Relaxed point defects in YPdBi (F-43m)

Each is one defect in a periodic cell, named by the atoms that it adds and removes. Nearby atoms may have rearranged, and its site needn't be the most stable one. Unless it was free, the lattice is the bulk crystal's, which may come from another functional.

One Bi vacancy (Bi15Pd16Y16, charge -1), relaxed in r2SCAN:
47
Lattice="-6.6868 6.6868 -6.6868 6.6868 6.6868 -6.6868 -6.6868 -6.6868 -6.6868" pbc="T T T"
Bi -6.693 6.677 -16.713
Pd -8.364 1.67 -15.038
Pd -5.01 5.027 -15.05
Y -3.341 10.028 -13.469
Bi -10.033 0.011 -13.367
Bi -6.686 3.334 -13.382
Y -3.345 3.343 -13.384
Y -6.685 6.684 -13.376
Bi -3.341 6.7 -13.388
Bi 0.004 10.038 -13.367
Pd -8.365 -1.66 -11.707
Pd 1.611 1.648 -11.731
Pd -5.029 1.668 -11.709
Pd -8.3 5.039 -11.73
Pd -1.658 5.016 -11.71
Pd -5.009 8.36 -11.719
Bi -10.031 -3.338 -10.032
Bi -3.345 -3.342 -10.029
Bi -6.686 -0.006 -10.042
Y -3.345 -0.008 -10.034
Y -10.034 0.106 -10.036
Y -6.691 3.343 -10.033
Bi -3.343 3.345 -10.032
Y 0.005 3.338 -10.038
Y -3.343 6.691 -10.035
Bi -0.001 6.693 -10.042
Y -0.001 10.029 -10.033
Pd -1.658 1.667 -8.36
Pd -5.03 5.015 -8.362
Pd -5.01 -1.672 -8.349
Pd -8.301 1.65 -8.34
Pd 1.614 5.037 -8.341
Bi -6.694 -3.336 -6.699
Y -6.686 0.001 -6.693
Bi -3.342 -0.011 -6.676
Y -3.343 3.343 -6.685
Bi -0.001 3.335 -6.685
Y -0.001 6.682 -6.694
Bi 3.339 6.673 -6.703
Y -3.348 -3.345 -6.589
Pd -5.009 1.659 -5.017
Pd 5.006 5.011 -5.032
Y -3.341 -0.089 -3.349
Bi 0.004 0.009 -3.339
Y -0.001 3.344 -3.348
Pd -1.679 1.658 -1.679
Y -0.004 -0.002 -0.004

One interstitial Bi atom (Bi17Pd16Y16, charge -1), loosely relaxed in r2SCAN:
49
Lattice="-6.6868 6.6868 -6.6868 6.6868 6.6868 -6.6868 -6.6868 -6.6868 -6.6868" pbc="T T T"
Pd -8.299 5.037 -18.349
Bi -6.678 6.654 -16.726
Bi -3.848 9.159 -15.852
Pd -4.986 4.976 -15.033
Y -9.987 3.196 -13.619
Bi -6.678 3.359 -13.371
Y -6.573 6.743 -13.439
Y -6.684 0.022 -13.334
Bi -3.332 0.031 -13.313
Y -3.334 3.336 -13.346
Bi -3.27 6.637 -13.328
Pd -11.767 1.513 -11.829
Pd -8.189 5.127 -11.816
Pd -5.05 1.705 -11.665
Pd -1.651 4.984 -11.677
Pd -4.986 8.337 -11.671
Y -9.993 -0.205 -10.102
Bi -9.982 -3.337 -10.015
Bi -6.662 -0.013 -10.011
Y -3.334 0.014 -10.04
Y -6.865 3.34 -10.035
Bi -3.378 3.343 -10.035
Y -0.041 3.337 -10.029
Bi -6.68 6.684 -10.045
Y -3.332 6.651 -10.03
Bi 0.008 6.699 -9.997
Bi -3.294 10.012 -10.045
Y 0.045 10.017 -10.026
Y 3.384 6.914 -9.886
Pd -4.977 -1.691 -8.404
Pd -1.634 1.72 -8.411
Pd -5.052 4.968 -8.402
Pd -1.596 8.293 -8.407
Pd -8.283 -4.976 -8.299
Pd -8.163 1.541 -8.229
Pd 1.605 5.133 -8.2
Bi -3.251 0.098 -6.786
Bi -6.683 -3.379 -6.706
Bi -6.662 3.321 -6.673
Y -3.333 3.35 -6.707
Bi 0.009 3.35 -6.656
Y -6.683 6.639 -6.717
Bi -3.335 6.626 -6.724
Y -6.552 -0.075 -6.619
Y 3.38 3.405 -6.488
Pd -4.974 1.708 -5.001
Pd -1.613 4.969 -5.046
Bi -4.068 -2.177 -4.523
Y 0.043 3.332 -3.341

Y in place of one Pd atom (Bi16Pd15Y17, charge +1, atomic moments summing to 1.5 μB), loosely relaxed in r2SCAN:
48
Lattice="-6.6868 6.6868 -6.6868 6.6868 6.6868 -6.6868 -6.6868 -6.6868 -6.6868" pbc="T T T"
Y -6.714 3.347 -16.711
Bi -6.739 6.631 -16.664
Y -3.175 6.473 -16.504
Pd -5.014 4.952 -14.98
Pd -1.645 8.331 -14.994
Bi -3.404 0.006 -13.355
Y -3.343 3.329 -13.36
Bi -0.053 3.384 -13.418
Y -0.027 6.673 -13.364
Bi -0.009 9.996 -13.355
Bi -6.674 3.326 -13.349
Bi -3.375 6.697 -13.333
Y -11.711 1.649 -11.713
Pd -5.034 1.67 -11.69
Pd -1.737 5.056 -11.682
Pd 1.649 8.352 -11.694
Y -6.713 -3.35 -10.014
Bi -6.674 0.012 -10.035
Y -3.342 0.002 -10.032
Bi -3.397 3.337 -10.024
Y -6.702 3.351 -10.011
Bi 3.368 3.368 -9.994
Y -3.353 6.677 -10.021
Bi -0.007 6.711 -10.03
Y 3.33 6.669 -10.021
Bi 3.305 9.996 -10.04
Y -0.207 3.523 -9.839
Pd -5.013 -1.618 -8.41
Pd -5.05 4.974 -8.39
Pd 4.941 8.341 -8.412
Pd -1.643 8.376 -8.401
Pd -1.737 1.679 -8.305
Pd 1.644 5.051 -8.309
Y -3.174 -3.141 -6.888
Y 6.442 6.496 -6.865
Bi -3.374 0.029 -6.664
Y -0.026 -0.002 -6.688
Y -3.354 3.342 -6.685
Bi -0.007 3.331 -6.65
Y 3.331 3.34 -6.691
Bi -3.303 6.644 -6.718
Y -0.015 6.676 -6.686
Pd -1.643 -1.631 -5.029
Pd 1.65 1.666 -5.008
Pd -1.643 4.96 -4.985
Pd 4.941 4.951 -5.019
Bi -0.009 0.007 -3.366
Bi 3.306 3.322 -3.365

Y in place of one Bi atom (Bi15Pd16Y17, charge +1, atomic moments summing to 0.7 μB), loosely relaxed in r2SCAN:
48
Lattice="-6.6868 6.6868 -6.6868 6.6868 6.6868 -6.6868 -6.6868 -6.6868 -6.6868" pbc="T T T"
Y -3.363 6.583 -16.728
Bi -6.683 6.688 -16.71
Pd -5.049 4.993 -15.016
Bi -10.014 0.011 -13.365
Y 0.007 0.017 -13.359
Bi -6.713 3.314 -13.358
Y -3.336 3.337 -13.375
Bi -3.362 6.705 -13.395
Y -0.02 6.694 -13.388
Bi -0.024 10.057 -13.392
Pd -1.653 -1.653 -11.689
Pd -4.994 1.642 -11.735
Pd -1.678 5.035 -11.729
Pd -5.048 8.323 -11.688
Pd -11.631 1.735 -11.642
Pd -8.404 4.955 -11.649
Bi -6.713 0.018 -10.061
Y -3.336 0.002 -10.04
Y -9.988 3.342 -10.037
Y -6.488 3.341 -10.032
Bi -3.322 3.345 -10.031
Y -0.081 3.341 -10.034
Y -3.335 6.682 -10.029
Bi 0.005 6.682 -10.042
Y 3.326 6.792 -10.027
Y -0.002 10.028 -10.034
Bi 3.327 10.031 -10.033
Pd -5.049 -1.64 -8.383
Pd -8.406 1.73 -8.421
Pd 1.743 4.949 -8.427
Pd -1.651 8.336 -8.379
Pd -8.338 -5 -8.343
Pd -1.678 1.647 -8.341
Pd -4.995 5.044 -8.333
Y -3.363 -3.353 -6.798
Bi -6.683 -3.334 -6.688
Bi -3.363 -0.02 -6.671
Y -0.019 -0.013 -6.682
Y -3.335 3.347 -6.693
Bi 0.005 3.334 -6.693
Y 0.009 6.665 -6.71
Bi 3.356 6.674 -6.702
Y 3.326 3.349 -6.587
Pd -5.048 1.688 -5.052
Pd -1.651 4.997 -5.04
Bi -0.024 -0.018 -3.32
Y -0.002 3.342 -3.348
Bi 3.328 3.343 -3.347

Y in place of one Bi atom (Bi15Pd16Y17, charge -1, atomic moments summing to 0.7 μB), loosely relaxed in r2SCAN:
48
Lattice="-6.6868 6.6868 -6.6868 6.6868 6.6868 -6.6868 -6.6868 -6.6868 -6.6868" pbc="T T T"
Pd -8.342 5.026 -18.38
Y -3.364 6.617 -16.73
Bi -6.693 6.679 -16.721
Pd -5.043 4.997 -15.02
Bi -3.344 0.002 -13.373
Y -0.004 0.006 -13.37
Bi -6.699 3.327 -13.369
Y -3.334 3.338 -13.374
Bi -3.349 6.693 -13.38
Y -0.01 6.686 -13.379
Bi -0.011 10.043 -13.382
Pd -11.639 1.72 -11.657
Pd -5.005 1.654 -11.723
Pd -8.397 4.963 -11.659
Pd -1.669 5.026 -11.717
Bi -6.698 0.007 -10.048
Y -3.335 0.002 -10.038
Y -9.997 3.338 -10.04
Y -6.561 3.341 -10.035
Bi -3.322 3.345 -10.032
Y -0.009 3.342 -10.035
Y -3.334 6.683 -10.03
Bi -0.004 6.692 -10.027
Y 3.323 6.75 -10.024
Y -0.001 10.029 -10.033
Bi 3.33 10.03 -10.032
Pd -5.042 -1.646 -8.379
Pd -8.398 1.72 -8.414
Pd -1.67 1.659 -8.352
Pd 1.735 4.958 -8.417
Pd -1.658 8.346 -8.375
Pd -8.344 -5.005 -8.349
Pd -5.006 5.029 -8.347
Y -3.364 -3.353 -6.759
Bi -6.693 -3.345 -6.698
Bi -3.349 -0.004 -6.684
Y -0.01 -0.002 -6.691
Y -3.334 3.346 -6.693
Bi -0.005 3.348 -6.684
Bi -3.34 6.682 -6.695
Y -0.004 6.675 -6.701
Y 3.323 3.351 -6.625
Pd 1.642 1.643 -5.003
Pd -5.044 1.686 -5.045
Pd -1.657 5.001 -5.031
Bi -0.011 -0.006 -3.332
Y -0.001 3.342 -3.347
Bi 3.33 3.344 -3.347

Pd in place of one Bi atom (Bi15Pd17Y16, charge -1, atomic moments summing to 1.3 μB), relaxed in r2SCAN:
48
Lattice="-6.6868 6.6868 -6.6868 6.6868 6.6868 -6.6868 -6.6868 -6.6868 -6.6868" pbc="T T T"
Bi -3.353 3.337 -16.707
Pd -5.01 5.039 -15.055
Pd -8.379 1.674 -15.016
Pd -1.615 8.304 -14.987
Bi -6.68 3.341 -13.376
Y -3.351 3.332 -13.374
Bi -0.022 3.328 -13.382
Bi -3.351 6.679 -13.364
Bi 0.008 10.018 -13.354
Y -6.718 0.013 -13.344
Bi -3.371 0.009 -13.349
Y 0.008 6.654 -13.341
Y -10.033 3.309 -13.214
Pd -8.382 -1.652 -11.681
Pd 1.604 1.626 -11.735
Pd -5.041 1.682 -11.675
Pd -1.665 4.993 -11.68
Pd -8.303 5.05 -11.744
Pd 1.678 8.318 -11.679
Bi -6.683 -0.013 -10.017
Y -3.352 -0.016 -10.027
Bi -0.022 -0.021 -10.031
Y -10.033 0.155 -10.048
Y -6.818 3.335 -10.023
Bi -3.352 3.336 -10.021
Y 0.134 3.334 -10.023
Pd 3.329 3.329 -10.026
Y 3.341 6.517 -9.997
Bi -6.682 6.687 -10.028
Y -3.35 6.686 -10.02
Bi -0.016 6.691 -10.009
Y -0.006 10.021 -10.024
Pd -1.668 1.677 -8.366
Pd -5.041 4.988 -8.371
Pd 4.992 8.323 -8.365
Pd -5.011 -1.694 -8.323
Pd 1.607 5.041 -8.31
Y 3.34 3.359 -6.829
Bi -3.351 -0.006 -6.679
Y 0.006 0.015 -6.706
Y -3.35 3.339 -6.672
Bi -0.022 3.349 -6.663
Bi -3.367 6.662 -6.696
Y 6.656 6.656 -6.703
Pd 1.674 1.677 -5.04
Pd 4.991 4.995 -5.033
Y -0.01 3.335 -3.337
Bi 3.333 3.335 -3.334

Pd in place of one Bi atom (Bi15Pd17Y16, charge -3), relaxed in r2SCAN:
48
Lattice="-6.6868 6.6868 -6.6868 6.6868 6.6868 -6.6868 -6.6868 -6.6868 -6.6868" pbc="T T T"
Pd -4.973 5.083 -15.093
Pd -8.369 1.672 -15.032
Y -3.342 10.03 -13.536
Bi -3.38 0.005 -13.372
Y -3.343 3.342 -13.401
Bi -6.641 3.358 -13.424
Y -6.639 6.715 -13.431
Bi -3.308 6.681 -13.37
Y -6.733 0.028 -13.327
Y 0.045 6.652 -13.326
Bi 0.045 10.016 -13.327
Y -10.03 3.342 -13.219
Pd -8.254 5.015 -11.805
Pd -8.396 -1.607 -11.668
Pd -5.034 1.684 -11.689
Pd -1.654 4.998 -11.685
Pd -5.005 8.359 -11.727
Bi -0.004 0.004 -10.067
Bi -6.684 6.683 -10.068
Bi -6.684 0.006 -10.001
Y -3.344 -0.013 -10.035
Y -10.03 0.375 -10.033
Pd -10.028 3.341 -10.035
Y -6.839 3.343 -10.033
Bi -3.344 3.343 -10.032
Y 0.152 3.34 -10.034
Y -3.344 6.697 -10.034
Bi 0 6.681 -9.998
Y 0.034 10.028 -10.035
Pd -1.654 1.682 -8.38
Pd -5.034 5 -8.381
Pd -5.004 -1.675 -8.345
Pd -8.254 1.666 -8.261
Pd 1.569 5.014 -8.265
Bi -6.733 -3.358 -6.739
Bi -3.31 0.005 -6.694
Y -3.343 3.342 -6.671
Bi -3.377 6.681 -6.695
Bi -0.043 3.358 -6.643
Pd -5.115 -5.014 -5.115
Pd -4.975 1.6 -4.979
Pd 5.003 5.011 -5.039
Y -3.341 -0.379 -3.346
Bi -3.343 3.344 -3.346
Y -0.034 3.341 -3.348
Bi 3.343 3.343 -3.347
Pd -1.715 1.599 -1.719
Y -0.045 -0.03 -0.055

Bi in place of one Pd atom (Bi17Pd15Y16, charge -1), loosely relaxed in r2SCAN:
48
Lattice="-6.6868 6.6868 -6.6868 6.6868 6.6868 -6.6868 -6.6868 -6.6868 -6.6868" pbc="T T T"
Bi -10.025 3.332 -16.687
Bi -6.9 6.408 -16.443
Pd -8.317 1.72 -15.067
Pd -4.948 4.996 -15.031
Bi -3.356 0.021 -13.356
Bi -6.679 3.332 -13.365
Y -3.362 3.35 -13.386
Bi -3.338 6.701 -13.408
Y -3.309 10.018 -13.392
Y -10.078 3.224 -13.264
Y -6.663 6.696 -13.335
Pd -8.315 5.028 -11.757
Pd -8.318 -1.69 -11.658
Pd -5.014 1.67 -11.707
Bi 0.925 1.676 -11.696
Pd -1.708 5.08 -11.693
Pd -4.962 8.356 -11.706
Pd -1.705 11.636 -11.725
Y -10.078 0.112 -10.153
Bi -6.651 6.691 -10.086
Bi -10.025 -3.311 -10.044
Bi -6.681 0.012 -10.045
Y -3.363 -0.009 -10.027
Y -6.67 3.349 -10.027
Bi -3.36 3.328 -10.049
Y -3.311 6.696 -10.021
Bi 0.037 6.742 -10.037
Y 0.025 9.986 -10.046
Bi -9.862 3.449 -9.928
Y -0.17 3.566 -9.811
Pd -4.95 -1.654 -8.382
Pd -4.991 4.967 -8.41
Pd -8.317 1.62 -8.348
Pd -1.708 1.685 -8.297
Pd 1.707 5.064 -8.311
Bi -6.897 -3.069 -6.967
Y -6.849 6.478 -6.898
Bi -3.179 6.584 -6.793
Y -6.663 0.041 -6.681
Bi -3.338 -0.032 -6.676
Bi -6.652 3.289 -6.685
Y -3.312 3.355 -6.681
Y 0.013 6.68 -6.696
Bi 0.037 3.339 -6.634
Pd -4.962 1.67 -5.02
Y -3.308 -0.016 -3.359
Y 0.024 3.331 -3.391
Pd -1.704 1.652 -1.741

One interstitial Y atom (Bi36Pd36Y37, charge +3), relaxed in r2SCAN:
109
Lattice="0 -6.6868 13.3736 13.3736 0 6.6868 -6.6868 13.3736 0" pbc="T T T"
Pd 1.674 1.674 1.661
Pd -1.67 5.014 1.668
Bi -0.001 -0.003 3.311
Y 3.361 0 3.322
Y 0.001 3.337 3.306
Bi 3.334 3.332 3.342
Y -3.345 6.7 3.335
Y 3.334 6.688 3.344
Bi -3.323 10.004 3.326
Bi 0.001 13.363 3.345
Bi -0.013 6.674 3.352
Y 0.006 10.035 3.354
Pd 1.728 -1.715 4.962
Pd 5.014 1.666 5.012
Pd 1.686 5.029 5
Pd -1.663 8.36 5.02
Pd 5.006 8.355 5.018
Pd 1.677 11.701 5.019
Pd -1.668 1.672 5.096
Y 0.152 -0.141 6.539
Bi 0.05 3.409 6.62
Bi 3.37 -0.002 6.688
Y 6.7 -0.003 6.686
Bi 10.032 -0.011 6.677
Y 3.371 3.336 6.69
Bi 6.669 3.314 6.705
Y 10.03 3.325 6.69
Bi -3.343 6.709 6.687
Y 0.006 6.727 6.696
Bi 3.33 6.68 6.691
Y 6.665 6.683 6.696
Bi 10.025 6.679 6.704
Y -3.32 10.032 6.686
Bi 0.003 10.035 6.689
Y 3.348 10.031 6.688
Bi 6.685 10.019 6.675
Pd 8.357 8.36 8.347
Pd 5.022 11.703 8.35
Pd 5.029 -1.663 8.366
Y -1.672 1.658 8.356
Pd 1.586 1.674 8.357
Pd 8.363 1.667 8.362
Pd -1.67 4.952 8.361
Pd 5.002 5.018 8.359
Pd -5.009 8.367 8.359
Pd 1.676 8.374 8.365
Y -0.001 -3.377 10.026
Bi 3.341 -3.333 10.024
Y 6.691 -3.334 10.034
Y 3.38 0.011 10.026
Bi 6.696 0.004 10.036
Y 10.044 0.001 9.996
Bi 3.356 3.339 10.028
Y 6.679 3.349 10.02
Bi 10.033 3.331 10.007
Y -3.336 6.729 10.032
Bi -0.009 6.719 10.026
Y 3.354 6.711 10.036
Bi 6.665 6.699 10.009
Bi 3.347 10.035 10.03
Y 6.694 10.024 10.01
Bi 0.058 -0.069 10.094
Bi -3.412 3.408 10.08
Y 0.136 3.5 10.171
Pd -1.675 1.672 11.616
Pd 1.688 -1.682 11.718
Pd 8.341 -1.682 11.688
Pd 5.011 1.678 11.707
Pd -5.028 5.031 11.716
Pd 8.313 5.066 11.655
Pd -1.672 8.375 11.704
Pd 5.019 8.375 11.701
Pd 1.715 5.076 11.751
Y 9.894 3.495 13.239
Bi 9.967 -0.072 13.31
Y 10.035 -3.371 13.382
Bi -0.007 -3.349 13.358
Y 3.346 -3.343 13.378
Bi 6.684 -3.342 13.377
Y -0.006 0.007 13.408
Bi 3.326 0 13.371
Y 6.65 0.004 13.383
Y -3.336 3.341 13.4
Bi -0.011 3.334 13.395
Bi 6.662 3.334 13.376
Y 3.343 3.35 13.394
Y -6.684 6.688 13.365
Bi -3.341 6.68 13.363
Y 0.003 6.71 13.391
Bi 3.36 6.697 13.394
Y 6.677 6.698 13.372
Bi 6.686 10.007 13.372
Pd 5.004 -1.669 15.046
Pd 11.707 -1.586 15.047
Pd 8.439 1.67 15.048
Pd -1.665 5.02 15.042
Pd 8.356 -5.009 15.054
Pd 1.665 1.67 15.056
Pd 5.019 5.013 15.053
Y 6.667 -3.357 16.72
Bi 10.033 -3.375 16.711
Bi 6.653 -0.008 16.712
Bi 3.331 3.334 16.72
Y 6.652 3.333 16.718
Y 3.343 6.678 16.722
Bi 6.69 6.67 16.706
Y 9.882 -0.145 16.865
Pd 11.709 -5.024 18.385
Pd 8.304 -1.723 18.439

Bi in place of one Pd atom (Bi37Pd35Y36, charge +4, atomic moments summing to 0.8 μB), relaxed in r2SCAN:
108
Lattice="0 -6.6868 13.3736 13.3736 0 6.6868 -6.6868 13.3736 0" pbc="T T T"
Bi 1.707 1.689 1.678
Pd -1.694 5.038 1.682
Bi 0.001 6.72 3.338
Bi -3.346 9.994 3.337
Y -3.35 6.68 3.352
Y 0.007 10.032 3.36
Bi -0.154 -0.175 3.494
Y 3.484 -0.134 3.49
Y -0.121 3.471 3.458
Bi 3.51 3.511 3.506
Pd 1.682 -1.686 5.03
Pd -1.676 1.664 5.024
Pd 5.033 1.676 5.039
Pd 1.666 5.034 5.038
Pd -1.669 8.357 5.017
Pd 5.018 8.369 5.021
Pd 1.67 11.705 5.021
Y 0.001 -0.001 6.736
Bi 3.339 0.002 6.724
Y 6.685 -0.012 6.698
Bi 9.995 0.001 6.686
Bi -0.002 3.34 6.709
Y 9.976 3.343 6.685
Bi 6.678 3.352 6.694
Bi -3.344 6.679 6.668
Y -0.003 6.695 6.696
Bi 3.344 6.699 6.696
Y 6.681 6.68 6.691
Y -3.33 10.02 6.683
Bi -0.002 10.032 6.685
Y 3.336 10.023 6.686
Bi 6.682 9.999 6.682
Y 3.345 3.35 6.753
Pd -5.015 8.361 8.329
Pd 5.018 -1.676 8.363
Pd 1.676 1.674 8.383
Pd 8.335 1.668 8.363
Pd -1.67 5.009 8.352
Pd 5.013 5.019 8.369
Pd 8.357 8.338 8.359
Pd 1.668 8.359 8.359
Pd 5.004 11.69 8.352
Y -0.002 -3.341 9.978
Bi 3.34 -3.349 9.997
Bi -0.008 0.008 10.033
Y 3.354 0.004 10.037
Bi 6.668 -0.007 10.035
Y 9.972 -0.009 10.031
Bi -3.345 3.344 10.026
Y -0.001 3.344 10.039
Bi 3.341 3.347 10.049
Y 6.677 3.34 10.039
Bi 9.999 3.334 10.026
Y -3.344 6.683 9.967
Bi 0.002 6.682 10.021
Y 3.34 6.682 10.03
Bi 6.681 6.669 10.028
Y 0.002 10.023 10.024
Bi 3.338 10.024 10.03
Y 6.686 9.963 10.033
Pd 8.352 -1.68 11.704
Pd 1.685 -1.647 11.684
Pd -1.675 1.676 11.695
Pd 5.017 1.675 11.707
Pd -5.02 5.012 11.694
Pd 1.677 5.014 11.701
Pd 8.356 5.009 11.702
Pd -1.663 8.348 11.693
Pd 5.013 8.347 11.7
Bi -0.18 -3.166 13.197
Y 3.47 -3.202 13.244
Bi -3.193 6.522 13.224
Bi 6.712 -3.346 13.375
Y 10.041 -3.348 13.363
Bi 3.337 0.041 13.381
Y 6.697 0.011 13.37
Bi 10.018 -0.004 13.375
Y -0.002 0.054 13.373
Y -3.343 3.281 13.376
Bi 6.684 3.345 13.372
Y 10.024 3.339 13.372
Bi -0.001 3.356 13.369
Y 3.354 3.353 13.378
Y 0.062 6.686 13.375
Bi 3.356 6.689 13.37
Y 6.69 6.673 13.361
Bi 6.679 10.022 13.36
Pd 8.383 -5.012 15.048
Pd 11.696 -1.669 15.04
Pd 5.038 -1.644 15.045
Pd 8.359 1.678 15.042
Pd 5.02 5.018 15.044
Pd 1.675 1.702 15.054
Pd -1.656 5.009 15.055
Bi 6.719 -6.677 16.716
Y 6.746 -3.337 16.722
Bi 10.036 -3.334 16.71
Bi 6.696 0.018 16.719
Y 10.028 0.002 16.708
Y 3.351 0.063 16.73
Y 6.685 3.34 16.71
Bi 3.344 3.365 16.719
Y 3.351 6.675 16.713
Bi 6.686 6.689 16.681
Pd 11.685 -5.023 18.373
Pd 8.357 -1.657 18.389
Y 6.565 6.569 19.945
Bi 10.02 -0.005 20.052

One interstitial Bi atom (Bi37Pd36Y36, charge +3), relaxed in r2SCAN:
109
Lattice="0 -6.6868 13.3736 13.3736 0 6.6868 -6.6868 13.3736 0" pbc="T T T"
Pd 1.677 1.667 1.682
Pd -1.668 5.019 1.668
Bi 0 -0.011 3.328
Y 3.359 0.001 3.337
Y 0.009 3.345 3.298
Bi 3.351 3.346 3.346
Y -3.342 6.697 3.334
Bi -0.001 6.682 3.343
Bi -3.335 10.012 3.335
Bi 0.004 13.367 3.344
Y 0.001 10.031 3.35
Pd 1.708 -1.705 4.979
Pd 5.02 1.666 5.014
Pd 1.731 5.068 4.961
Pd -1.669 8.355 5.018
Pd 5.016 8.361 5.015
Pd 1.671 11.703 5.015
Pd -1.667 1.675 5.07
Y 0.114 -0.09 6.587
Bi 0.12 3.464 6.562
Bi 3.361 -0.006 6.679
Y 6.692 -0.004 6.686
Bi 10.02 -0.007 6.675
Y 13.347 0.025 6.707
Y 3.387 3.346 6.681
Bi 6.68 3.327 6.7
Y 10.035 3.329 6.691
Bi -3.352 6.698 6.683
Y 0.004 6.722 6.683
Bi 3.342 6.684 6.681
Y 6.676 6.69 6.691
Bi 10.022 6.682 6.703
Y -3.332 10.024 6.687
Bi -0.001 10.032 6.677
Y 3.343 10.03 6.686
Bi 6.677 10.034 6.687
Pd 5.011 -1.672 8.349
Pd 1.671 8.358 8.349
Bi -1.691 1.694 8.354
Pd 1.615 1.677 8.364
Pd 8.362 1.669 8.361
Pd -1.671 4.954 8.362
Pd 5.006 5.019 8.363
Pd -5.018 8.366 8.354
Pd 8.349 8.354 8.354
Pd 5.009 11.705 8.359
Y 0.004 -3.374 10.034
Bi 3.343 -3.35 10.031
Y 3.382 -0.006 10.034
Bi 6.682 -0.011 10.019
Y 10.032 -0.007 9.997
Bi 3.358 3.345 10.036
Y 6.681 3.341 10.018
Bi 10.026 3.342 10.007
Y -3.348 6.727 10.033
Bi -0.004 6.689 10.025
Y 3.352 6.704 10.03
Bi 6.666 6.697 10.018
Y -0.018 10.01 10.007
Bi 3.335 10.015 10.014
Y 6.682 10.021 10.019
Bi 0.121 -0.135 10.145
Y 0.115 3.447 10.144
Bi -3.47 3.465 10.158
Pd 8.306 -1.728 11.645
Pd -1.668 1.678 11.649
Pd 5.018 1.677 11.704
Pd 1.711 5.058 11.742
Pd 8.32 5.056 11.661
Pd -1.668 8.35 11.703
Pd 5.013 8.368 11.705
Pd 1.734 -1.724 11.759
Pd -5.07 5.072 11.76
Bi 9.892 -0.123 13.24
Y 9.925 3.45 13.259
Bi 0.002 -3.354 13.368
Y 3.374 -3.37 13.401
Bi 6.684 -3.365 13.368
Y 10.031 -3.367 13.373
Y 0.005 0 13.402
Bi 3.344 -0.012 13.375
Y 6.659 -0.008 13.37
Y -3.348 3.349 13.422
Bi 0 3.342 13.39
Y 3.353 3.341 13.389
Bi 6.669 3.342 13.37
Bi -3.346 6.675 13.374
Y 0.005 6.7 13.39
Bi 3.357 6.688 13.385
Y 6.677 6.697 13.375
Bi 6.68 10.021 13.369
Pd 8.369 -5.017 15.05
Pd 5.035 -1.673 15.047
Pd 11.703 -1.589 15.041
Pd 1.671 1.677 15.045
Pd 8.422 1.676 15.048
Pd -1.661 5.019 15.047
Pd 5.018 5.014 15.049
Y 6.687 -3.362 16.717
Bi 10.031 -3.357 16.712
Y 3.369 0.024 16.691
Bi 6.671 -0.008 16.718
Bi 3.33 3.344 16.717
Y 6.646 3.346 16.726
Y 3.343 6.682 16.72
Bi 6.677 6.68 16.713
Y 9.931 -0.097 16.826
Pd 11.698 -5.012 18.385
Pd 8.326 -1.707 18.426

One Y vacancy (Bi36Pd36Y35, charge -3), relaxed in r2SCAN:
107
Lattice="0 -6.6868 13.3736 13.3736 0 6.6868 -6.6868 13.3736 0" pbc="T T T"
Pd 1.733 1.729 1.727
Pd -1.662 5.01 1.663
Bi 0.003 -0.005 3.242
Y 3.33 0.007 3.323
Y 0.012 3.322 3.317
Y -3.343 6.688 3.341
Bi -0.006 6.673 3.34
Bi -3.346 10.022 3.342
Y 0.002 10.036 3.342
Bi -0.005 13.364 3.34
Bi 3.356 3.35 3.355
Pd 1.671 -1.661 5.01
Pd -1.659 1.671 5.009
Pd 5.029 1.678 5.02
Pd 1.679 5.022 5.017
Pd -1.669 8.36 5.017
Pd 5.022 8.368 5.024
Pd 1.681 11.714 5.021
Y 0.007 0.001 6.649
Bi 3.354 -0.006 6.676
Y 6.731 0.008 6.686
Bi 10.127 -0.004 6.685
Y -3.338 3.344 6.682
Bi 0.001 3.339 6.677
Y 3.353 3.348 6.686
Y 10.055 3.329 6.679
Bi 6.69 3.35 6.688
Bi -3.347 6.683 6.691
Y 0.003 6.69 6.687
Bi 3.339 6.688 6.687
Y 6.69 6.726 6.692
Bi 10.026 6.681 6.687
Y -3.345 10.035 6.689
Bi 0.002 10.026 6.682
Y 3.366 10.057 6.697
Bi 6.683 10.12 6.687
Pd 1.679 1.675 8.349
Pd 5.027 -1.665 8.356
Pd 8.368 1.676 8.355
Pd -1.668 5.014 8.356
Pd 5.016 5.027 8.364
Pd -5.024 8.356 8.368
Pd 1.667 8.359 8.366
Pd 8.351 8.365 8.357
Pd 4.96 11.646 8.418
Y -0.007 -3.362 10.05
Bi 3.341 -3.348 10.023
Y 6.682 -3.342 10.034
Bi 0.001 -0.012 10.012
Y 3.346 -0.002 10.026
Bi 6.688 0 10.028
Y 10.059 0.001 10.008
Bi -3.335 3.323 10.013
Y 0.001 3.339 10.028
Bi 3.339 3.337 10.027
Bi 10.028 3.342 10.03
Y 6.696 3.352 10.031
Bi -0.013 6.676 10.028
Y 3.343 6.692 10.039
Bi 6.682 6.686 10.042
Bi 3.326 10.012 10.042
Y 6.682 10.054 10.014
Y -3.367 6.683 10.056
Pd -4.959 4.956 11.646
Pd 1.669 -1.672 11.701
Pd 8.355 -1.669 11.703
Pd -1.667 1.665 11.697
Pd 5.014 1.679 11.7
Pd 1.664 5.015 11.703
Pd 8.358 5.022 11.714
Pd -1.679 8.356 11.709
Pd 5.011 8.359 11.714
Bi 0.001 -3.448 13.369
Y 3.32 -3.364 13.379
Bi 6.674 -3.348 13.369
Y 10.029 -3.342 13.376
Y -0.001 -0.036 13.367
Bi 3.339 -0.012 13.365
Y 6.686 0.005 13.373
Bi 10.026 -0.006 13.361
Bi -0.011 3.324 13.369
Y 3.339 3.347 13.381
Bi 6.678 3.339 13.376
Y -3.365 3.361 13.368
Bi -3.446 6.677 13.371
Y -0.038 6.686 13.377
Bi 3.324 6.676 13.378
Y 6.682 6.692 13.415
Bi 6.686 10.025 13.37
Pd 8.346 -5.01 15.044
Pd 5.017 -1.663 15.047
Pd 11.702 -1.666 15.034
Pd 1.668 1.665 15.042
Pd 8.363 1.673 15.039
Pd -1.677 5.019 15.037
Pd 5.015 5.022 15.054
Y 6.689 -3.338 16.72
Bi 10.012 -3.335 16.699
Y 3.346 0.01 16.719
Bi 6.68 0.004 16.713
Y 10.035 0.002 16.715
Bi 3.335 3.334 16.714
Y 6.693 3.367 16.74
Y 3.362 6.699 16.74
Bi 6.679 6.679 16.814
Pd 11.645 -4.953 18.332
Pd 8.357 -1.656 18.386
